Relaxed structures from a DFT study of these cases:
- an O vacancy with added H near the interface of amorphous Al2O3 on amorphous InGaZnO4
- an O vacancy near the interface of amorphous Al2O3 on amorphous InGaZnO4

They can include metastable forms and reference structures, such as a clean host or a free molecule. Learned potentials proposed many of the starting structures, and made any amorphous part.

A periodic cell (Al52Ga20HIn20O157Zn20, charge +3), relaxed in r2SCAN:
270
Lattice="11 0 0 0 11 0 0 0 25.6374" pbc="T T T"
O 7.579 9.489 0.248
O 0.273 9.929 0.237
Ga 8.307 3.745 0.317
In 2.581 3.964 0.528
O 5.674 7.189 0.619
Zn 3.559 0.569 0.713
Zn 6.978 0.258 0.777
Ga 5.701 5.317 1.079
O 8.964 5.343 1.052
In 3.574 7.524 1.119
O 1.402 7.737 1.147
In 9.416 9.104 1.062
O 5.888 3.264 1.205
In 10.948 6.155 1.15
O 3.849 5.391 1.373
O 9.097 2.693 1.649
O 3.106 2.215 1.708
Zn 0.003 2.921 1.674
O 3.3 9.907 1.718
O 0.397 0.984 1.762
Zn 1.429 9.659 1.845
O 0.93 4.522 2.197
O 5.814 0.333 2.439
O 9.632 7.547 2.534
O 8.728 10.646 2.458
Ga 5.773 2.171 2.61
O 6.397 5.626 2.872
Zn 8.428 5.826 2.895
Ga 10.3 0.358 3.082
O 4.292 7.755 3.127
Ga 2.851 2.08 3.501
Zn 8.847 2.94 3.538
O 0.328 9.759 3.476
In 4.225 9.946 3.584
O 1.055 6.764 3.78
O 7.131 2.184 3.881
O 4.594 2.764 3.939
Zn 4.966 4.778 3.951
Ga 1.326 4.92 3.995
Ga 10.696 7.995 3.982
In 7.331 10.979 4.175
O 1.591 3.056 4.349
O 9.338 4.638 4.252
Zn 2.88 7.175 4.338
In 6.028 7.404 4.325
O 2.917 0.507 4.476
O 10.061 1.512 4.502
O 3.195 5.234 4.611
O 5.959 9.472 4.589
Zn 1.472 10.172 5.009
O 7.91 7.016 5.059
O 2.931 8.926 5.157
Ga 5.809 2.539 5.506
O 8.728 10.108 5.49
O 6.165 4.373 5.557
Zn 0.151 2.941 5.67
O 10.666 8.203 5.787
In 8.275 5.105 5.949
O 6.654 1.007 6.025
O 0.849 4.916 5.957
O 5.003 6.913 6.146
In 2.813 4.145 6.434
In 9.701 0.581 6.505
Zn 2.876 0.964 6.601
O 4.222 2.46 6.621
In 8.657 8.327 6.638
Zn 0.293 6.578 6.712
O 0.736 10.807 6.687
In 3.89 8.426 6.963
O 1.613 2.495 7.145
O 9.804 2.629 7.1
Zn 5.653 5.452 7.333
O 9.413 6.377 7.376
O 4.121 10.563 7.391
O 1.766 7.726 7.564
O 7.475 4.471 7.801
O 7 8.935 7.836
Ga 0.754 9.301 7.759
In 6.332 10.947 7.755
O 8.413 0.5 8.243
O 3.999 4.569 8.157
O 10.049 9.089 8.495
In 8.105 2.634 8.557
Ga 4.373 2.714 8.565
O 6.069 1.961 8.697
In 0.33 2.983 8.731
Zn 8.606 5.561 8.983
O 4.161 8.444 9.087
O 5.886 6.182 9.205
O 1.885 9.805 9.241
Ga 3.814 10.364 9.287
O 3.31 1.311 9.447
Zn 2.242 7.735 9.54
O 9.595 3.918 9.645
In 6.279 8.193 9.632
O 10.791 1.267 9.789
Ga 9.917 7.974 9.982
O 5.632 10.515 9.953
In 9.188 0.044 10.136
Zn 1.436 0.402 10.112
O 1.806 3.75 10.05
Ga 4.585 5.268 10.114
O 0.422 6.98 10.176
O 8.294 7.079 10.19
O 4.567 3.427 10.456
Zn 6.016 1.567 10.666
O 7.988 1.718 10.697
O 3.105 6.361 10.699
Ga 2.962 2.611 11.1
In 1.139 5.361 11.227
O 9.76 9.389 11.239
In 9.419 2.993 11.626
O 1.945 1.196 11.75
O 3.325 9.33 11.711
Ga 4.199 7.52 11.838
O 5.363 5.902 11.887
Zn 7.478 6.213 11.856
O 5.894 8.45 11.862
Zn 5.053 10.318 12.107
O 4.868 1.234 12.191
O 0.196 3.717 12.287
O 8.121 4.456 12.37
O 9.898 1.097 12.748
O 3.105 3.416 12.989
Ga 9.821 8.753 12.986
Ga 0.738 0.998 13.073
O 8.273 7.672 13.104
Zn 4.364 5.034 13.314
O 1.437 5.584 13.304
O 0.58 8.114 13.27
Ga 2.331 9.084 13.285
O 3.44 7.45 13.481
Ga 4.616 2.283 13.649
Al 1.259 3.857 13.716
Ga 6.683 8.423 13.662
O 5.779 3.672 13.824
O 6.293 10.208 13.898
Al 7.481 4.069 13.951
O 1.389 10.562 13.975
O 0.995 2.226 14.404
Al 0.825 6.766 14.446
O 9.525 9.797 14.473
In 8.932 0.837 14.608
O 8.554 2.973 14.821
O 7.395 5.601 14.86
O 3.213 9.313 15.078
O 4.217 5.733 15.227
O 5.824 7.662 15.21
O 5.088 1.421 15.293
O 10.271 6.997 15.317
Al 3.737 7.593 15.299
H 10.861 1.942 15.406
O 1.088 4.313 15.543
Al 5.99 10.893 15.495
O 2.072 6.835 15.667
Al 1.943 10.358 15.716
O 3.298 3.382 15.829
Al 5.869 5.786 15.836
Al 8.684 6.355 15.889
Al 9.975 8.768 15.854
Al 2.656 5.124 16.007
O 7.623 0.254 16.133
Al 1.703 2.605 16.077
O 10.289 1.72 16.204
O 8.365 8.113 16.327
O 2.208 0.958 16.367
O 0.477 9.527 16.419
Al 4.729 2.704 16.538
Al 9.238 3.16 16.618
O 5.729 4.16 16.725
O 5.556 9.72 16.742
O 8.782 4.887 16.898
Al 6.676 8.262 16.915
O 6.705 6.401 17.341
O 4.028 7.637 17.271
O 7.686 2.599 17.394
Al 7.186 4.274 17.676
O 2.735 10.077 17.711
Al 7.754 0.918 17.808
O 2.661 5.201 17.793
Al 4.255 9.284 17.853
O 4.269 1.902 18.017
O 1.44 2.652 17.968
Al 2.603 0.948 18.197
Al 0.981 9.482 18.168
O 9.961 3.267 18.362
Al 2.854 6.857 18.356
O 1.402 7.794 18.522
O 9.302 0.642 18.641
O 6.369 0.367 18.697
Al 1.422 4.306 18.698
O 6.887 8.503 18.699
O 10.287 8.988 18.74
O 0.886 0.22 18.801
Al 10.813 1.763 18.753
O 0.154 5.499 18.834
Al 7.278 6.754 19.119
Al 9.49 4.832 19.241
O 9.029 6.644 19.172
Al 10.751 7.267 19.247
O 7.488 4.683 19.341
Al 5.077 1.42 19.573
O 4.594 9.257 19.636
Al 9.481 10.211 19.702
O 3.293 0.777 19.947
Al 6.391 9.893 19.867
O 3.515 6.692 19.989
O 6.009 6.357 20.312
O 0.483 1.944 20.442
O 2.026 4.195 20.38
O 5.985 2.742 20.48
O 7.999 10.196 20.568
Al 1.018 0.189 20.723
Al 6.179 4.584 20.807
Al 4.909 7.706 20.787
O 2.007 9.67 20.783
O 5.55 0.286 20.96
O 9.816 4.61 20.975
O 0.129 7.34 20.978
Al 3.738 10.307 21.038
Al 3.027 5.464 21.15
O 10.45 10.439 21.109
Al 1.361 2.975 21.523
O 6.268 8.724 21.465
O 4.446 4.546 21.685
Al 1.636 8.135 21.769
Al 6.61 1.615 21.855
Al 0.093 5.723 21.877
O 3.657 8.358 21.984
O 1.887 6.29 22.202
Al 7.614 9.609 22.195
O 8.265 2.325 22.265
O 7.202 4.849 22.308
Al 8.861 4.161 22.42
O 1.062 0.469 22.521
O 2.744 2.439 22.529
O 0.537 3.997 22.666
O 3.871 10.9 22.825
Al 10.631 10.258 22.888
Al 4.185 3.346 22.965
O 9.098 9.068 23.008
O 7.025 0.1 23.062
O 9.797 5.918 23.105
O 5.624 2.344 23.175
O 0.781 8.85 23.263
Al 2.501 0.851 23.351
O 5.04 6.506 23.48
Al 4.162 7.977 23.637
Al 6.571 5.78 23.698
Al 9.293 7.448 23.782
Al 5.373 10.872 23.797
Al 8.707 1.703 23.886
O 10.036 0.547 24.185
O 9.344 3.527 24.198
O 7.588 7.172 24.202
O 5.396 9.153 24.26
Al 0.122 3.945 24.353
O 4.081 3.482 24.726
O 2.857 8.093 24.79
O 2.154 0.548 25.007
Al 1.062 8.409 25.017
Al 5.742 2.658 25.066
O 6.677 4.615 25.08
O 7.532 1.97 25.217
O 1.018 5.171 25.221
O 10.289 7.67 25.238
Al 6.574 8.237 25.213
O 5.227 0.824 25.307
O 0.61 2.6 25.38
Al 0.449 0.768 25.531

A periodic cell (Al52Ga20HIn20O157Zn20, charge +3), relaxed in r2SCAN:
270
Lattice="11 0 0 0 11 0 0 0 25.6374" pbc="T T T"
O 0.284 9.94 0.245
Ga 8.302 3.748 0.335
O 7.582 9.494 0.254
In 2.587 3.972 0.531
O 5.682 7.193 0.631
Zn 3.575 0.574 0.729
Zn 6.992 0.264 0.787
Ga 5.708 5.32 1.081
O 8.969 5.344 1.067
In 3.582 7.528 1.123
In 9.419 9.118 1.076
O 5.902 3.268 1.202
In 10.949 6.169 1.176
O 1.41 7.744 1.16
O 3.856 5.394 1.379
O 3.118 2.227 1.708
O 9.102 2.689 1.65
Zn 0.008 2.93 1.682
O 3.308 9.91 1.722
O 0.409 0.995 1.769
Zn 1.437 9.669 1.853
O 0.928 4.531 2.209
O 5.813 0.341 2.438
O 8.728 10.666 2.45
Ga 5.773 2.179 2.607
O 9.632 7.563 2.551
O 6.402 5.629 2.871
Zn 8.432 5.842 2.908
Ga 10.302 0.371 3.079
O 4.295 7.758 3.128
Ga 2.858 2.095 3.499
Zn 8.849 2.953 3.537
O 0.327 9.772 3.48
In 4.231 9.952 3.587
O 1.045 6.776 3.79
O 7.135 2.196 3.872
O 4.599 2.781 3.932
Zn 4.961 4.792 3.947
Ga 1.32 4.93 4.003
Ga 10.696 8.015 3.999
In 7.333 10.989 4.168
O 1.598 3.064 4.349
O 9.35 4.645 4.253
Zn 2.875 7.185 4.331
In 6.036 7.409 4.316
O 2.929 0.521 4.469
O 10.061 1.523 4.497
O 3.19 5.248 4.608
O 5.968 9.477 4.585
O 7.922 7.019 5.046
Zn 1.484 10.206 4.998
O 2.926 8.938 5.146
Ga 5.82 2.554 5.495
O 6.173 4.387 5.543
O 8.736 10.108 5.47
Zn 0.153 2.942 5.659
O 10.674 8.22 5.808
In 8.279 5.107 5.947
O 6.667 1.021 6.01
O 0.844 4.919 5.959
O 5.012 6.924 6.133
In 2.814 4.155 6.428
In 9.7 0.586 6.49
Zn 2.887 0.983 6.602
O 4.233 2.475 6.604
In 8.653 8.333 6.63
Zn 0.291 6.577 6.716
O 0.733 10.82 6.675
In 3.893 8.432 6.946
O 1.612 2.502 7.133
O 9.799 2.638 7.083
Zn 5.656 5.466 7.323
O 9.409 6.388 7.373
O 4.135 10.569 7.352
O 1.774 7.723 7.544
Ga 0.749 9.292 7.718
In 6.339 10.957 7.735
O 7.471 4.473 7.791
O 7.001 8.945 7.818
O 4.002 4.591 8.133
O 8.421 0.498 8.225
In 8.11 2.636 8.549
Ga 4.401 2.739 8.541
O 10.056 9.117 8.5
O 6.084 1.962 8.68
In 0.318 3.008 8.705
Zn 8.592 5.568 8.976
O 4.164 8.463 9.071
O 5.9 6.198 9.192
O 1.899 9.816 9.195
Ga 3.821 10.389 9.243
O 3.314 1.329 9.379
Zn 2.254 7.752 9.519
O 9.585 3.926 9.623
In 6.275 8.217 9.616
O 10.773 1.304 9.795
O 5.624 10.53 9.929
Zn 1.424 0.424 10.019
O 1.774 3.753 10.048
Ga 9.928 7.986 9.976
In 9.2 0.026 10.112
Ga 4.61 5.281 10.12
O 0.435 6.997 10.141
O 8.301 7.101 10.168
O 4.574 3.434 10.411
Zn 6.03 1.532 10.65
O 8.001 1.695 10.679
O 3.113 6.377 10.675
Ga 2.965 2.614 11.045
In 1.149 5.394 11.207
O 9.769 9.383 11.25
In 9.428 2.972 11.596
O 1.988 1.154 11.664
Zn 7.451 6.246 11.797
Ga 4.213 7.542 11.812
O 5.903 8.468 11.831
O 3.306 9.298 11.754
O 5.355 5.915 11.87
O 4.887 1.25 12.185
Zn 5.013 10.328 12.153
O 0.088 3.891 12.313
O 8.048 4.44 12.26
O 9.959 1.121 12.758
O 3.074 3.424 12.874
Ga 0.808 0.961 13.006
Ga 9.818 8.725 12.992
O 8.253 7.651 13.114
Zn 4.117 5.184 13.296
O 1.617 5.572 13.273
O 0.567 8.016 13.256
Ga 2.295 9.005 13.306
O 3.525 7.384 13.495
Ga 4.542 2.33 13.605
Al 1.281 3.847 13.653
Ga 6.65 8.401 13.656
O 5.566 3.819 13.802
Al 7.268 4.102 13.756
O 6.205 10.158 13.9
O 1.333 10.499 13.954
O 1.133 2.215 14.239
Al 0.806 6.646 14.442
O 8.014 2.671 14.539
O 9.528 9.764 14.487
In 9.287 0.866 14.741
O 7.375 5.503 14.845
O 3.141 9.25 15.079
O 5.82 7.589 15.216
O 5.074 1.452 15.259
H 7.454 2.478 15.314
O 4.139 5.694 15.317
O 10.243 6.952 15.271
Al 3.691 7.54 15.336
O 0.939 4.366 15.446
Al 6.034 10.929 15.468
O 2.019 6.809 15.681
Al 1.889 10.334 15.705
Al 5.82 5.697 15.803
Al 8.67 6.302 15.824
Al 9.957 8.703 15.847
O 3.083 3.322 15.853
Al 1.309 2.509 16.003
Al 2.546 5.057 16.026
O 7.686 0.306 16.092
O 10.397 2.028 16.183
O 8.342 8.044 16.315
O 2.045 0.935 16.381
O 0.429 9.504 16.434
Al 4.558 2.691 16.503
O 5.7 4.059 16.699
O 5.564 9.726 16.699
O 8.832 4.88 16.882
Al 6.636 8.211 16.868
Al 9.441 3.236 16.97
O 7.785 2.632 17.33
O 6.689 6.293 17.331
O 4.013 7.642 17.276
Al 7.17 4.3 17.634
O 2.716 10.078 17.698
Al 7.779 0.934 17.779
O 2.588 5.194 17.81
Al 4.251 9.302 17.821
O 4.207 1.866 17.998
O 1.341 2.646 18.026
Al 2.545 0.954 18.179
Al 0.966 9.474 18.175
Al 2.832 6.852 18.352
O 1.384 7.791 18.541
O 9.314 0.659 18.647
O 9.946 3.28 18.65
O 6.381 0.392 18.662
Al 1.376 4.303 18.744
O 6.837 8.465 18.651
O 10.272 8.981 18.761
O 0.87 0.195 18.857
Al 10.836 1.753 18.875
O 0.103 5.506 18.874
Al 7.247 6.741 19.11
O 7.488 4.66 19.329
O 8.991 6.666 19.265
Al 10.736 7.274 19.287
Al 9.444 4.882 19.39
Al 5.051 1.413 19.551
O 4.587 9.264 19.613
Al 9.493 10.221 19.711
Al 6.386 9.887 19.829
O 3.272 0.771 19.952
O 3.501 6.688 19.984
O 5.986 6.334 20.302
O 2.01 4.201 20.41
O 0.504 1.913 20.538
O 5.967 2.734 20.47
O 7.992 10.178 20.539
Al 1.036 0.162 20.773
Al 6.162 4.571 20.81
Al 4.898 7.705 20.764
O 2.017 9.65 20.808
O 5.548 0.276 20.929
O 0.132 7.33 21.015
Al 3.746 10.308 21.031
O 9.81 4.634 21.082
O 10.443 10.441 21.134
Al 3.025 5.471 21.162
O 6.27 8.708 21.431
Al 1.381 2.983 21.567
O 4.438 4.54 21.691
Al 6.598 1.604 21.847
Al 1.643 8.127 21.794
Al 0.106 5.731 21.951
O 3.674 8.342 21.986
O 1.905 6.298 22.234
Al 7.609 9.595 22.172
O 8.252 2.321 22.279
O 7.19 4.851 22.314
Al 8.832 4.145 22.474
O 1.077 0.412 22.571
O 2.756 2.417 22.55
O 0.58 4.014 22.709
O 3.888 10.89 22.824
Al 10.626 10.243 22.914
O 7.015 0.086 23.038
Al 4.187 3.343 22.976
O 9.085 9.065 23.013
O 5.627 2.342 23.174
O 9.829 5.921 23.195
O 0.766 8.823 23.284
Al 2.519 0.83 23.372
O 5.028 6.485 23.511
Al 4.166 7.966 23.642
Al 6.568 5.782 23.709
Al 9.295 7.459 23.815
Al 5.381 10.858 23.804
Al 8.708 1.694 23.897
O 10.033 0.544 24.2
O 9.342 3.518 24.211
O 7.585 7.173 24.208
O 5.403 9.141 24.258
Al 0.116 3.97 24.38
O 4.092 3.484 24.735
O 2.862 8.102 24.797
O 2.171 0.561 25.03
Al 1.065 8.411 25.037
Al 5.747 2.651 25.067
O 6.692 4.617 25.084
O 7.532 1.961 25.223
O 1.023 5.187 25.248
Al 6.58 8.239 25.223
O 5.233 0.819 25.306
O 10.28 7.69 25.275
O 0.611 2.612 25.389
Al 0.46 0.778 25.538

A periodic cell (Al52Ga20HIn20O157Zn20, charge +3), relaxed in r2SCAN:
270
Lattice="11 0 0 0 11 0 0 0 25.6374" pbc="T T T"
Ga 8.297 3.744 0.313
O 7.554 9.484 0.257
O 0.271 9.931 0.25
In 2.577 3.963 0.505
O 5.673 7.19 0.648
Zn 6.956 0.265 0.729
Zn 3.552 0.567 0.701
Ga 5.697 5.313 1.068
O 8.955 5.337 1.072
In 3.568 7.509 1.12
In 9.401 9.109 1.054
O 5.862 3.262 1.182
In 10.933 6.157 1.161
O 1.393 7.733 1.174
O 3.845 5.379 1.379
O 9.099 2.682 1.631
O 3.112 2.218 1.698
Zn 0.004 2.931 1.66
O 3.295 9.914 1.72
O 0.417 0.996 1.758
Zn 1.427 9.661 1.848
O 0.919 4.53 2.211
O 5.811 0.331 2.423
O 8.737 10.654 2.442
O 9.621 7.561 2.548
Ga 5.755 2.17 2.582
O 6.395 5.621 2.867
Zn 8.428 5.839 2.905
Ga 10.307 0.368 3.054
O 4.281 7.755 3.125
Ga 2.849 2.088 3.484
Zn 8.845 2.957 3.509
O 0.33 9.773 3.487
In 4.228 9.947 3.572
O 7.128 2.201 3.841
O 1.032 6.77 3.817
O 4.593 2.772 3.924
Zn 4.956 4.78 3.929
Ga 1.322 4.927 4.001
Ga 10.684 8.018 3.99
In 7.327 10.973 4.117
O 9.359 4.634 4.255
Zn 2.862 7.185 4.318
In 6.026 7.396 4.298
O 1.608 3.067 4.353
O 2.924 0.517 4.471
O 10.069 1.526 4.472
O 3.197 5.25 4.611
O 5.961 9.466 4.576
O 7.915 7.004 5.028
Zn 1.478 10.189 5.011
O 2.925 8.931 5.15
O 8.717 10.087 5.439
Ga 5.843 2.551 5.458
O 6.188 4.385 5.537
Zn 0.171 2.951 5.662
O 10.662 8.22 5.805
In 8.283 5.103 5.939
O 6.674 1.005 5.964
O 0.867 4.919 5.981
O 5.035 6.928 6.144
In 9.71 0.575 6.416
In 2.839 4.153 6.431
Zn 2.931 0.987 6.55
O 4.273 2.474 6.601
In 8.641 8.315 6.596
Zn 0.3 6.588 6.703
O 0.721 10.805 6.686
In 3.883 8.416 6.941
O 1.657 2.477 7.117
O 9.852 2.608 7.09
Zn 5.684 5.476 7.325
O 4.145 10.564 7.34
O 9.412 6.396 7.371
O 1.761 7.746 7.582
In 6.364 10.924 7.672
O 7.49 4.468 7.798
O 7.036 8.927 7.837
Ga 0.762 9.322 7.776
O 8.447 0.487 8.148
O 4.053 4.592 8.124
In 8.154 2.62 8.511
Ga 4.474 2.744 8.519
O 6.134 1.919 8.648
O 10.082 9.142 8.595
In 0.392 2.946 8.716
Zn 8.625 5.562 8.976
O 4.158 8.456 9.065
O 5.925 6.212 9.217
O 1.919 9.845 9.246
Ga 3.844 10.391 9.221
O 3.379 1.319 9.421
O 9.634 3.903 9.597
Zn 2.291 7.762 9.553
In 6.271 8.228 9.642
O 10.822 1.283 9.876
O 5.662 10.479 9.893
O 1.921 3.749 9.963
Ga 9.958 7.966 10.049
In 9.261 10.94 9.976
Ga 4.656 5.269 10.135
Zn 1.454 0.37 10.209
O 0.485 7 10.198
O 8.342 7.071 10.205
O 4.677 3.429 10.388
Zn 6.123 1.417 10.592
O 8.074 1.622 10.631
O 3.145 6.342 10.713
Ga 3.086 2.559 10.977
In 1.203 5.354 11.165
O 9.798 9.397 11.286
In 9.49 2.904 11.534
O 2.016 1.235 11.788
Zn 7.514 6.229 11.848
O 3.291 9.264 11.796
O 5.421 5.883 11.916
Ga 4.208 7.489 11.892
O 5.866 8.456 11.876
O 4.92 1.216 12.095
O 0.328 3.65 12.071
Zn 4.982 10.293 12.194
O 8.284 4.479 12.357
O 9.945 1.194 12.92
O 3.275 3.433 12.863
Ga 9.79 8.78 13.037
Ga 0.793 1.014 13.124
O 8.238 7.704 13.125
O 0.545 8.036 13.276
Ga 2.266 8.998 13.332
Al 1.535 3.686 13.377
Zn 4.418 5.101 13.42
Ga 4.779 2.277 13.546
O 1.344 5.406 13.478
O 3.401 7.267 13.502
Ga 6.64 8.432 13.701
O 5.926 3.663 13.792
Al 7.587 4.172 13.921
O 6.171 10.196 13.93
O 1.378 10.546 13.993
H 9.776 3.393 14.232
O 1.012 2.381 14.344
Al 0.727 6.707 14.473
O 9.549 9.808 14.535
O 8.972 3.261 14.763
In 9.363 0.89 14.944
O 7.412 5.588 14.943
O 3.115 9.166 15.068
O 5.043 1.489 15.242
O 5.79 7.626 15.222
O 4.176 5.653 15.336
Al 3.661 7.462 15.346
O 10.206 7.011 15.352
Al 6.019 10.98 15.507
O 1.96 6.718 15.705
O 3.004 3.402 15.8
Al 1.965 10.326 15.755
Al 5.841 5.742 15.902
Al 9.959 8.766 15.917
Al 8.63 6.411 16.007
O 7.669 0.386 16.091
Al 1.329 2.462 16.148
Al 2.355 5.025 16.164
O 2.206 0.946 16.321
O 0.599 4.192 16.282
O 8.322 8.178 16.354
O 0.467 9.53 16.428
O 10.529 1.805 16.462
Al 4.528 2.774 16.469
O 5.769 4.073 16.731
O 5.529 9.767 16.718
Al 9.821 3.473 16.784
Al 6.619 8.286 16.895
O 8.886 5.014 17.053
O 8.076 2.695 17.301
O 6.719 6.417 17.333
O 3.971 7.617 17.279
Al 7.294 4.203 17.638
O 2.725 10.079 17.656
Al 7.849 1.043 17.782
Al 4.232 9.274 17.842
O 4.272 1.912 17.949
O 2.552 5.177 17.901
O 1.512 2.518 18.105
Al 2.605 0.986 18.184
Al 0.971 9.496 18.171
Al 2.789 6.838 18.395
O 6.443 0.46 18.65
O 10.254 3.419 18.582
Al 1.14 4.264 18.644
O 1.397 7.854 18.593
O 9.319 0.691 18.708
O 6.795 8.521 18.673
O 10.24 9.018 18.699
Al 10.87 1.721 18.762
O 0.891 0.159 18.86
O 0.073 5.668 18.878
Al 7.217 6.787 19.126
O 7.489 4.679 19.319
Al 9.44 4.974 19.322
O 8.943 6.762 19.333
Al 10.705 7.356 19.325
Al 5.096 1.455 19.508
O 4.566 9.283 19.628
Al 9.472 10.23 19.712
Al 6.379 9.929 19.831
O 3.345 0.797 19.894
O 3.486 6.702 20.002
O 5.967 6.354 20.308
O 1.863 4.224 20.36
O 0.447 1.87 20.508
O 5.984 2.76 20.457
O 7.982 10.171 20.554
Al 0.977 0.151 20.775
Al 6.151 4.589 20.792
Al 4.866 7.713 20.787
O 2.038 9.697 20.844
O 5.567 0.305 20.909
O 9.783 4.665 21.024
O 0.112 7.396 21.047
Al 3.75 10.373 20.997
Al 2.953 5.435 21.098
O 10.428 10.368 21.139
Al 1.309 2.98 21.509
O 6.23 8.728 21.459
O 4.391 4.537 21.644
Al 6.596 1.625 21.837
Al 1.656 8.136 21.805
Al 0.085 5.737 21.901
O 3.635 8.302 22.017
O 1.869 6.271 22.21
Al 7.591 9.594 22.18
O 8.251 2.326 22.273
O 7.179 4.849 22.303
Al 8.841 4.161 22.44
O 2.707 2.425 22.505
O 1.022 0.421 22.578
O 0.502 3.982 22.682
O 3.874 10.915 22.795
Al 4.148 3.345 22.934
Al 10.606 10.224 22.921
O 6.998 0.092 23.043
O 9.062 9.062 23.035
O 5.607 2.363 23.15
O 9.806 5.908 23.167
Al 2.485 0.84 23.34
O 0.765 8.827 23.302
O 5.02 6.462 23.554
Al 6.566 5.768 23.703
Al 4.147 7.936 23.654
Al 9.283 7.444 23.801
Al 5.356 10.847 23.783
Al 8.693 1.696 23.89
O 10.006 0.534 24.217
O 9.321 3.519 24.218
O 7.575 7.161 24.213
O 5.373 9.134 24.264
Al 0.099 3.959 24.36
O 4.061 3.478 24.703
O 2.847 8.079 24.814
O 2.155 0.553 25.005
Al 5.722 2.657 25.035
Al 1.053 8.401 25.04
O 6.683 4.608 25.083
O 7.507 1.959 25.212
O 1.006 5.175 25.236
Al 6.558 8.226 25.216
O 5.209 0.819 25.282
O 10.269 7.674 25.267
O 0.605 2.607 25.377
Al 0.446 0.771 25.52
